Relaxed structures: Pb(111) on Ta2C(0001) (anti-CdI2 structure)

The metal film is strained to fit the substrate, and the learned potential PET-MAD placed it. DFT then relaxed the substrate's upper half and the film's two nearest planes, with the rest of the film rigid.

The interface (18 C, 28 Pb and 36 Ta atoms), relaxed in r2SCAN+rVV10:
82
Lattice="-4.6542 8.0614 0 -9.3085 0 0 0 0 30.0061" pbc="T T F"
Ta -7.756 0.895 5.5
Ta -4.653 0.895 5.5
Ta -1.55 0.895 5.5
Ta -9.307 3.582 5.5
Ta -6.204 3.582 5.5
Ta -3.101 3.582 5.5
Ta -10.859 6.269 5.5
Ta -7.756 6.269 5.5
Ta -4.653 6.269 5.5
C -6.205 0 6.71
C -3.102 0 6.71
C 0.001 0 6.71
C -7.756 2.687 6.71
C -4.654 2.687 6.71
C -1.551 2.687 6.71
C -9.308 5.374 6.71
C -6.205 5.374 6.71
C -3.102 5.374 6.71
Ta -9.308 1.791 7.956
Ta -6.206 1.791 7.956
Ta -3.103 1.791 7.956
Ta -10.86 4.479 7.956
Ta -7.757 4.479 7.956
Ta -4.654 4.479 7.956
Ta -12.411 7.166 7.956
Ta -9.308 7.166 7.956
Ta -6.206 7.166 7.956
Ta -7.757 0.902 10.425
Ta -4.651 0.895 10.427
Ta -1.558 0.903 10.435
Ta -9.309 3.578 10.435
Ta -6.197 3.58 10.42
Ta -3.096 3.588 10.435
Ta -10.864 6.27 10.427
Ta -7.766 6.267 10.422
Ta -4.654 6.282 10.421
C -6.206 5.377 11.634
C -6.206 0.001 11.685
C -0.024 0.022 11.658
C -10.859 2.69 11.69
C -7.743 2.687 11.666
C -4.627 2.699 11.659
C -9.313 5.348 11.66
C -12.416 5.39 11.669
C -7.766 8.053 11.668
Ta -9.291 1.802 12.916
Ta -6.165 1.809 12.881
Ta -3.102 1.776 12.916
Ta -10.874 4.491 12.918
Ta -7.734 4.479 12.895
Ta -4.665 4.501 12.891
Ta -9.315 7.124 12.886
Ta -12.448 7.197 12.883
Ta -6.217 7.152 12.894
Pb -6.2 5.361 15.348
Pb -4.323 0.333 15.42
Pb -1.148 0.601 15.417
Pb -7.409 1.475 15.434
Pb -3.513 3.402 15.401
Pb -9.261 4.054 15.413
Pb -11.482 6.299 15.42
Pb -6.122 5.579 18.496
Pb -0.846 0.977 18.573
Pb -6.849 2.111 18.597
Pb -3.447 3.309 18.567
Pb -9.439 4.415 18.577
Pb -12.062 6.7 18.589
Pb -8.788 7.979 18.595
Pb -8.115 0.637 21.436
Pb -4.791 1.789 21.436
Pb -10.775 2.94 21.436
Pb -7.451 4.092 21.436
Pb -4.126 5.243 21.436
Pb -10.11 6.395 21.436
Pb -6.786 7.547 21.436
Pb -6.121 0.253 24.296
Pb -2.796 1.405 24.296
Pb -8.78 2.556 24.296
Pb -5.456 3.708 24.296
Pb -11.44 4.859 24.296
Pb -8.115 6.011 24.296
Pb -4.791 7.163 24.296

The strained film alone (28 Pb atoms), relaxed in r2SCAN+rVV10:
28
Lattice="-4.6542 8.0614 0 -9.3085 0 0 0 0 30.0061" pbc="T T F"
Pb -4.897 1.874 15.747
Pb -4.197 5.362 15.75
Pb -6.864 7.569 15.734
Pb -8.158 0.729 15.763
Pb -10.786 3.011 15.77
Pb -7.515 4.179 15.753
Pb -10.165 6.456 15.785
Pb -3.509 3.369 18.421
Pb -0.83 1.064 18.474
Pb -6.821 2.183 18.502
Pb -9.455 4.482 18.48
Pb -6.183 5.666 18.481
Pb -12.131 6.792 18.518
Pb -8.798 7.984 18.457
Pb -8.115 0.637 21.436
Pb -4.791 1.789 21.436
Pb -10.775 2.94 21.436
Pb -7.451 4.092 21.436
Pb -4.126 5.243 21.436
Pb -10.11 6.395 21.436
Pb -6.786 7.547 21.436
Pb -6.121 0.253 24.296
Pb -2.796 1.405 24.296
Pb -8.78 2.556 24.296
Pb -5.456 3.708 24.296
Pb -11.44 4.859 24.296
Pb -8.115 6.011 24.296
Pb -4.791 7.163 24.296

The substrate's slab alone (18 C and 36 Ta atoms), relaxed in r2SCAN+rVV10:
54
Lattice="-4.6542 8.0614 0 -9.3085 0 0 0 0 30.0061" pbc="T T F"
Ta -7.756 0.895 5.5
Ta -4.653 0.895 5.5
Ta -1.55 0.895 5.5
Ta -9.307 3.582 5.5
Ta -6.204 3.582 5.5
Ta -3.101 3.582 5.5
Ta -10.859 6.269 5.5
Ta -7.756 6.269 5.5
Ta -4.653 6.269 5.5
C -6.205 0 6.71
C -3.102 0 6.71
C 0.001 0 6.71
C -7.756 2.687 6.71
C -4.654 2.687 6.71
C -1.551 2.687 6.71
C -9.308 5.374 6.71
C -6.205 5.374 6.71
C -3.102 5.374 6.71
Ta -9.308 1.791 7.956
Ta -6.206 1.791 7.956
Ta -3.103 1.791 7.956
Ta -10.86 4.479 7.956
Ta -7.757 4.479 7.956
Ta -4.654 4.479 7.956
Ta -12.411 7.166 7.956
Ta -9.308 7.166 7.956
Ta -6.206 7.166 7.956
Ta -7.756 0.896 10.434
Ta -4.653 0.896 10.434
Ta -1.55 0.896 10.434
Ta -9.307 3.583 10.434
Ta -6.204 3.583 10.434
Ta -3.101 3.583 10.434
Ta -10.858 6.271 10.434
Ta -7.755 6.271 10.434
Ta -4.653 6.271 10.434
C -9.307 0.001 11.676
C -6.204 0.001 11.676
C -3.101 0.001 11.676
C -10.858 2.688 11.676
C -7.756 2.688 11.676
C -4.653 2.688 11.676
C -12.41 5.375 11.676
C -9.307 5.375 11.676
C -6.204 5.375 11.676
Ta -9.307 1.792 12.89
Ta -6.204 1.792 12.89
Ta -3.101 1.792 12.89
Ta -10.858 4.479 12.89
Ta -7.756 4.479 12.89
Ta -4.653 4.479 12.89
Ta -12.41 7.166 12.89
Ta -9.307 7.166 12.89
Ta -6.204 7.166 12.89

The strained film alone (28 Pb atoms), relaxed in r2SCAN+rVV10:
28
Lattice="-4.6542 8.0614 0 -9.3085 0 0 0 0 30.0061" pbc="T T F"
Pb -0.596 0.543 15.202
Pb -6.58 1.695 15.201
Pb -3.256 2.847 15.201
Pb -9.24 3.998 15.201
Pb -5.915 5.15 15.201
Pb -11.899 6.302 15.201
Pb -8.575 7.453 15.201
Pb -7.909 0.159 17.925
Pb -4.585 1.31 17.925
Pb -10.569 2.462 17.925
Pb -7.244 3.613 17.925
Pb -3.92 4.765 17.925
Pb -9.904 5.917 17.925
Pb -6.58 7.068 17.925
Pb -2.591 0.927 20.825
Pb -8.575 2.079 20.825
Pb -5.25 3.231 20.825
Pb -11.234 4.382 20.825
Pb -7.91 5.534 20.825
Pb -4.585 6.686 20.825
Pb -10.569 7.837 20.825
Pb -0.596 0.544 23.685
Pb -6.58 1.695 23.685
Pb -3.256 2.847 23.685
Pb -9.24 3.998 23.685
Pb -5.915 5.15 23.685
Pb -11.899 6.302 23.685
Pb -8.575 7.453 23.685
